Relaxed structures: P-4m2 HgCdTe2(100) [zincblende (110)] on P4/ncc Sr3SiO5(101)

6 cells of HgCdTe2(100) on 2 of Sr3SiO5(101), with [001] along [10-1]; the film is strained by −0.2% and −2.3% in the plane and +1.6% along its normal. The learned potential PET-MAD placed the film on the substrate, for up to three pairs of terminations. DFT then relaxed up to 6 Å on each side of the interface, with the rest of the substrate held and the rest of the film rigid, and the same atoms of each slab alone.

The interface (30 Cd, 30 Hg, 140 O, 28 Si, 84 Sr and 60 Te atoms), relaxed in r2SCAN+rVV10:
372
Lattice="0 12.8065 0 -13.805 0 0 0 0 56" pbc="T T F"
O -13.766 10.204 6.636
O -6.864 10.204 6.636
O -8.892 7.38 6.72
O -1.989 7.38 6.72
O -12.37 1.945 6.828
O -5.467 1.945 6.828
Sr -8.928 10.963 7.12
Sr -2.026 10.963 7.12
O -7.774 0.419 7.413
O -0.871 0.419 7.413
Sr -12.565 4.508 7.367
Sr -5.662 4.508 7.367
O -11.413 6.673 7.381
O -4.511 6.673 7.381
Sr -13.543 8.153 7.49
Sr -6.641 8.153 7.49
O -7.773 3.084 7.628
O -0.871 3.084 7.628
Si -10.195 7.797 7.593
Si -3.293 7.797 7.593
O -10.77 9.324 7.602
O -3.867 9.324 7.602
Si -13.731 1.722 7.7
Si -6.829 1.722 7.7
Sr -10.073 1.694 7.837
Sr -3.17 1.694 7.837
Sr -12.473 11.625 7.795
Sr -5.57 11.625 7.795
Sr -8.968 5.219 8.101
Sr -2.065 5.219 8.101
O -10.372 12.399 8.803
O -3.47 12.399 8.803
O -10.986 3.827 9.047
O -4.084 3.827 9.047
O -9.69 7.47 9.136
O -2.787 7.47 9.136
O -13.206 1.483 9.247
O -6.304 1.483 9.247
O -13.799 5.536 9.158
O -6.896 5.536 9.158
O -8.151 10.284 9.437
O -1.249 10.284 9.437
O -13.074 8.526 10.104
O -6.171 8.526 10.104
Sr -11.655 6.468 10.162
Sr -4.753 6.468 10.162
Sr -8.164 12.787 10.157
Sr -1.262 12.787 10.157
Sr -10.439 9.832 10.319
Sr -3.536 9.832 10.319
O -9.342 2.217 10.376
O -2.44 2.217 10.376
Si -10.35 3.498 10.534
Si -3.447 3.498 10.534
Si -6.97 9.906 10.488
Si -0.067 9.906 10.488
O -12.821 11.162 10.45
O -5.918 11.162 10.45
Sr -6.956 3.432 10.633
Sr -0.054 3.432 10.633
Sr -11.667 0.495 10.897
Sr -4.765 0.495 10.897
O -9.553 4.858 10.937
O -2.651 4.858 10.937
Sr -8.205 7.003 10.936
Sr -1.302 7.003 10.936
O -11.43 3.058 11.681
O -4.527 3.058 11.681
O -10.354 7.875 11.836
O -3.451 7.875 11.836
O -7.627 9.651 11.977
O -0.725 9.651 11.977
O -9.629 12.027 11.999
O -2.726 12.027 11.999
O -6.902 0.997 12.14
O 0 0.997 12.14
O -12.729 5.813 12.295
O -5.826 5.813 12.295
Sr -9.074 1.924 13.066
Sr -2.172 1.924 13.066
O -7.627 3.948 13.071
O -0.725 3.948 13.071
Sr -12.525 8.327 13.066
Sr -5.623 8.327 13.066
Sr -10.354 5.429 13.401
Si -6.902 5.366 13.442
Sr -3.451 5.429 13.401
Si 0 5.366 13.442
O -11.43 10.541 13.367
O -4.527 10.541 13.367
Si -10.354 11.769 13.442
Si -3.451 11.769 13.442
O -7.979 6.595 13.516
O -1.076 6.595 13.516
Sr -6.902 11.706 13.482
Sr 0 11.706 13.482
O -11.079 0.381 13.812
O -4.176 0.381 13.812
Sr -12.525 2.405 13.818
Sr -5.623 2.405 13.818
Sr -9.074 8.808 13.818
Sr -2.172 8.808 13.818
O -9.278 11.322 14.588
O -2.375 11.322 14.588
O -10.354 3.332 14.743
O -3.451 3.332 14.743
O -13.08 5.108 14.884
O -6.178 5.108 14.884
O -11.079 7.484 14.906
O -4.176 7.484 14.906
O -6.902 9.26 15.047
O 0 9.26 15.047
O -7.979 1.27 15.202
O -1.076 1.27 15.202
Sr -8.182 3.784 15.973
Sr -1.28 3.784 15.973
Sr -11.633 10.187 15.973
Sr -4.731 10.187 15.973
O -13.08 12.211 15.979
O -6.178 12.211 15.979
Si -6.902 0.823 16.349
Si 0 0.823 16.349
Sr -10.354 0.886 16.308
Sr -3.451 0.886 16.308
O -9.278 5.997 16.274
O -2.375 5.997 16.274
Si -10.354 7.226 16.349
Si -3.451 7.226 16.349
O -12.729 2.051 16.423
O -5.826 2.051 16.423
Sr -6.902 7.163 16.389
Sr 0 7.163 16.389
Sr -11.633 4.265 16.724
Sr -4.731 4.265 16.724
O -9.629 8.644 16.719
O -2.726 8.644 16.719
Sr -8.182 10.668 16.724
Sr -1.28 10.668 16.724
O -11.43 6.779 17.495
O -4.527 6.779 17.495
O -10.354 11.595 17.651
O -3.451 11.595 17.651
O -7.627 0.565 17.791
O -0.725 0.565 17.791
O -9.629 2.941 17.813
O -2.726 2.941 17.813
O -6.902 4.717 17.954
O 0 4.717 17.954
O -12.729 9.534 18.109
O -5.826 9.534 18.109
Sr -9.074 5.644 18.88
Sr -2.172 5.644 18.88
O -7.627 7.668 18.886
O -0.725 7.668 18.886
Sr -12.525 12.048 18.88
Sr -5.623 12.048 18.88
O -11.43 1.454 19.181
O -4.527 1.454 19.181
Sr -10.354 9.15 19.215
Sr -3.451 9.15 19.215
Sr -6.902 2.62 19.296
Sr 0 2.62 19.296
Si -10.354 2.683 19.256
Si -3.451 2.683 19.256
Si -6.902 9.086 19.256
Si 0 9.086 19.256
O -7.979 10.315 19.33
O -1.076 10.315 19.33
O -11.079 4.101 19.626
O -4.176 4.101 19.626
Sr -12.525 6.125 19.631
Sr -5.623 6.125 19.631
Sr -9.074 12.528 19.631
Sr -2.172 12.528 19.631
O -9.278 2.236 20.403
O -2.375 2.236 20.403
O -10.354 7.052 20.557
O -3.451 7.052 20.557
O -13.08 8.828 20.698
O -6.178 8.828 20.698
O -11.079 11.204 20.72
O -4.176 11.204 20.72
O -13.799 0.235 20.753
O -6.89 0.224 20.799
O -8.013 4.927 21.083
O -1.098 4.92 21.148
Sr -11.601 1.098 21.738
Sr -4.716 1.08 21.723
O -12.951 3.198 21.823
O -6.087 3.188 21.846
Sr -8.179 7.497 21.766
Sr -1.266 7.519 21.772
Sr -3.503 4.619 22.108
O -9.294 9.702 22.111
O -2.395 9.703 22.117
Sr -10.413 4.596 22.155
Si -6.899 4.563 22.213
Sr -6.895 10.943 22.199
Sr -13.803 10.965 22.191
Si -10.339 10.959 22.162
Si -3.43 10.96 22.156
Si -13.765 4.544 22.262
O -12.782 5.85 22.327
O -5.897 5.854 22.268
O -2.665 12.378 22.442
Sr -1.216 1.611 22.51
Sr -11.609 8.038 22.549
Sr -4.686 8.046 22.54
O -9.573 12.367 22.465
Sr -8.166 1.569 22.552
O -4.505 10.608 23.334
O -2.74 6.6 23.4
O -11.395 10.579 23.352
O -9.648 6.612 23.466
O -12.944 0.496 23.569
O -10.34 2.408 23.632
O -3.444 2.402 23.6
O -5.962 0.505 23.71
O -7.525 4.263 23.705
O -0.539 4.198 23.769
O -6.896 8.464 23.847
O -0.024 8.479 23.841
Sr -5.573 2.886 24.531
O -7.619 11.389 24.597
O -0.704 11.383 24.596
Sr -12.39 2.798 24.747
Sr -9.014 9.27 24.666
O -4.346 5.023 24.822
Sr -2.114 9.318 24.784
Si -13.783 0.006 24.9
Sr -3.385 0.025 24.876
Si -3.35 6.337 24.9
O -11.2 4.985 24.95
Sr -13.556 6.412 24.996
Si -10.282 6.353 24.966
Sr -6.607 6.403 25.016
Si -6.88 12.799 24.993
O -1.058 1.226 25.075
O -11.247 7.661 25.15
Sr -10.213 12.699 25.066
O -7.974 1.204 25.157
O -4.224 7.699 25.171
Sr -9.053 3.523 25.52
Sr -2.249 3.51 25.471
Sr -12.533 9.969 25.511
Sr -5.577 9.983 25.514
O -2.106 6.007 25.883
O -8.992 6.146 25.96
O -12.645 12.624 26.037
O -3.374 10.827 26.15
O -5.85 12.536 26.216
O -10.195 10.653 26.284
Te -6.006 3.091 27.72
Te -10.364 9.215 27.792
Te -10.587 1.933 27.943
Te -0.777 8.384 27.985
Hg -13.175 1.073 28.127
Te -6.1 8.052 28.144
Hg -3.325 11.351 28.096
Hg -3.371 7.573 28.154
Hg -6.978 0.659 28.298
Te -2.007 1.641 28.251
Hg -8.918 6.847 28.482
Hg -11.777 7.116 29.205
Te -7.975 11.782 30.228
Cd -10.603 3.428 30.308
Cd -1.591 3.436 30.342
Te -3.535 5.417 30.304
Cd -5.998 9.803 30.332
Te -12.681 11.803 30.308
Cd -0.88 9.897 30.38
Cd -5.768 3.762 30.479
Te -12.945 4.948 30.54
Te -8.293 5.061 30.52
Cd -10.428 10.137 30.461
Te -3.49 11.157 30.691
Hg -12.705 0.371 32.737
Hg -8.103 0.371 32.737
Hg -3.502 0.371 32.737
Te -10.404 2.002 32.736
Te -5.802 2.002 32.736
Te -1.2 2.002 32.736
Hg -12.705 6.774 32.737
Hg -8.103 6.774 32.737
Hg -3.502 6.774 32.737
Te -10.404 8.406 32.736
Te -5.802 8.406 32.736
Te -1.2 8.406 32.736
Cd -10.404 3.571 35.076
Cd -5.802 3.571 35.076
Cd -1.201 3.571 35.076
Te -12.704 5.19 35.077
Te -8.103 5.19 35.077
Te -3.501 5.19 35.077
Cd -10.404 9.974 35.076
Cd -5.802 9.974 35.076
Cd -1.201 9.974 35.076
Te -12.704 11.594 35.077
Te -8.103 11.594 35.077
Te -3.501 11.594 35.077
Hg -12.705 0.371 37.417
Hg -8.103 0.371 37.417
Hg -3.502 0.371 37.417
Te -10.404 2.002 37.416
Te -5.802 2.002 37.416
Te -1.2 2.002 37.416
Hg -12.705 6.774 37.417
Hg -8.103 6.774 37.417
Hg -3.502 6.774 37.417
Te -10.404 8.406 37.416
Te -5.802 8.406 37.416
Te -1.2 8.406 37.416
Cd -10.404 3.571 39.757
Cd -5.802 3.571 39.757
Cd -1.201 3.571 39.757
Te -12.704 5.19 39.757
Te -8.103 5.19 39.757
Te -3.501 5.19 39.757
Cd -10.404 9.974 39.757
Cd -5.802 9.974 39.757
Cd -1.201 9.974 39.757
Te -12.704 11.594 39.757
Te -8.103 11.594 39.757
Te -3.501 11.594 39.757
Hg -12.705 0.371 42.098
Hg -8.103 0.371 42.098
Hg -3.502 0.371 42.098
Te -10.404 2.002 42.097
Te -5.802 2.002 42.097
Te -1.2 2.002 42.097
Hg -12.705 6.774 42.098
Hg -8.103 6.774 42.098
Hg -3.502 6.774 42.098
Te -10.404 8.406 42.097
Te -5.802 8.406 42.097
Te -1.2 8.406 42.097
Cd -10.404 3.571 44.437
Cd -5.802 3.571 44.437
Cd -1.201 3.571 44.437
Te -12.704 5.19 44.438
Te -8.103 5.19 44.438
Te -3.501 5.19 44.438
Cd -10.404 9.974 44.437
Cd -5.802 9.974 44.437
Cd -1.201 9.974 44.437
Te -12.704 11.594 44.438
Te -8.103 11.594 44.438
Te -3.501 11.594 44.438
Te -10.403 1.93 46.718
Te -5.802 1.93 46.718
Te -1.2 1.93 46.718
Te -10.403 8.334 46.718
Te -5.802 8.334 46.718
Te -1.2 8.334 46.718
Hg -12.703 0.237 46.895
Hg -8.101 0.237 46.895
Hg -3.5 0.237 46.895
Hg -12.703 6.641 46.895
Hg -8.101 6.641 46.895
Hg -3.5 6.641 46.895
Cd -10.4 4.015 48.534
Cd -5.798 4.015 48.534
Cd -1.197 4.015 48.534
Cd -10.4 10.418 48.534
Cd -5.798 10.418 48.534
Cd -1.197 10.418 48.534
Te -12.701 5.341 49.367
Te -8.099 5.341 49.367
Te -3.497 5.341 49.367
Te -12.701 11.745 49.367
Te -8.099 11.745 49.367
Te -3.497 11.745 49.367

The strained slab of P-4m2 HgCdTe2(100) [zincblende (110)] alone (30 Cd, 30 Hg and 60 Te atoms), relaxed in r2SCAN+rVV10:
120
Lattice="0 12.8065 0 -13.805 0 0 0 0 34.56" pbc="T T F"
Te -10.39 2.187 6.529
Te -5.789 2.187 6.529
Te -1.187 2.187 6.529
Te -10.39 8.59 6.53
Te -5.789 8.59 6.53
Te -1.187 8.59 6.529
Hg -12.691 0.9 7.358
Hg -8.089 0.9 7.358
Hg -3.488 0.899 7.358
Hg -12.691 7.303 7.358
Hg -8.089 7.303 7.358
Hg -3.488 7.303 7.358
Cd -10.394 3.545 8.985
Cd -5.792 3.545 8.985
Cd -1.19 3.545 8.985
Cd -10.394 9.948 8.986
Cd -5.792 9.949 8.986
Cd -1.19 9.948 8.985
Te -12.694 5.183 9.136
Te -8.093 5.183 9.136
Te -3.491 5.183 9.136
Te -12.694 11.586 9.136
Te -8.093 11.586 9.136
Te -3.491 11.586 9.136
Hg -12.693 0.433 11.416
Hg -8.091 0.433 11.416
Hg -3.489 0.433 11.416
Te -10.391 2.065 11.416
Te -5.79 2.065 11.416
Te -1.188 2.065 11.416
Hg -12.693 6.837 11.416
Hg -8.091 6.837 11.416
Hg -3.489 6.837 11.416
Te -10.391 8.468 11.416
Te -5.79 8.468 11.416
Te -1.188 8.468 11.416
Cd -10.391 3.633 13.756
Cd -5.79 3.633 13.756
Cd -1.188 3.633 13.756
Te -12.692 5.253 13.756
Te -8.09 5.253 13.756
Te -3.489 5.253 13.756
Cd -10.391 10.037 13.756
Cd -5.79 10.037 13.756
Cd -1.188 10.037 13.756
Te -12.692 11.656 13.756
Te -8.09 11.656 13.756
Te -3.489 11.656 13.756
Hg -12.693 0.433 16.097
Hg -8.091 0.433 16.097
Hg -3.489 0.433 16.097
Te -10.391 2.065 16.096
Te -5.79 2.065 16.096
Te -1.188 2.065 16.096
Hg -12.693 6.837 16.097
Hg -8.091 6.837 16.097
Hg -3.489 6.837 16.097
Te -10.391 8.468 16.096
Te -5.79 8.468 16.096
Te -1.188 8.468 16.096
Cd -10.391 3.633 18.436
Cd -5.79 3.633 18.436
Cd -1.188 3.633 18.436
Te -12.692 5.253 18.437
Te -8.09 5.253 18.437
Te -3.489 5.253 18.437
Cd -10.391 10.037 18.436
Cd -5.79 10.037 18.436
Cd -1.188 10.037 18.436
Te -12.692 11.656 18.437
Te -8.09 11.656 18.437
Te -3.489 11.656 18.437
Hg -12.693 0.433 20.777
Hg -8.091 0.433 20.777
Hg -3.489 0.433 20.777
Te -10.391 2.065 20.777
Te -5.79 2.065 20.777
Te -1.188 2.065 20.777
Hg -12.693 6.837 20.777
Hg -8.091 6.837 20.777
Hg -3.489 6.837 20.777
Te -10.391 8.468 20.777
Te -5.79 8.468 20.777
Te -1.188 8.468 20.777
Cd -10.391 3.633 23.117
Cd -5.79 3.633 23.117
Cd -1.188 3.633 23.117
Te -12.692 5.253 23.117
Te -8.09 5.253 23.117
Te -3.489 5.253 23.117
Cd -10.391 10.037 23.117
Cd -5.79 10.037 23.117
Cd -1.188 10.037 23.117
Te -12.692 11.656 23.117
Te -8.09 11.656 23.117
Te -3.489 11.656 23.117
Te -10.391 1.992 25.398
Te -5.789 1.992 25.398
Te -1.188 1.992 25.398
Te -10.391 8.396 25.398
Te -5.789 8.396 25.398
Te -1.188 8.396 25.398
Hg -12.691 0.299 25.575
Hg -8.089 0.299 25.575
Hg -3.487 0.299 25.575
Hg -12.691 6.703 25.575
Hg -8.089 6.703 25.575
Hg -3.487 6.703 25.575
Cd -10.388 4.077 27.213
Cd -5.786 4.077 27.213
Cd -1.184 4.077 27.213
Cd -10.388 10.48 27.213
Cd -5.786 10.48 27.213
Cd -1.184 10.48 27.213
Te -12.688 5.403 28.047
Te -8.087 5.403 28.047
Te -3.485 5.403 28.047
Te -12.688 11.807 28.047
Te -8.087 11.807 28.047
Te -3.485 11.807 28.047
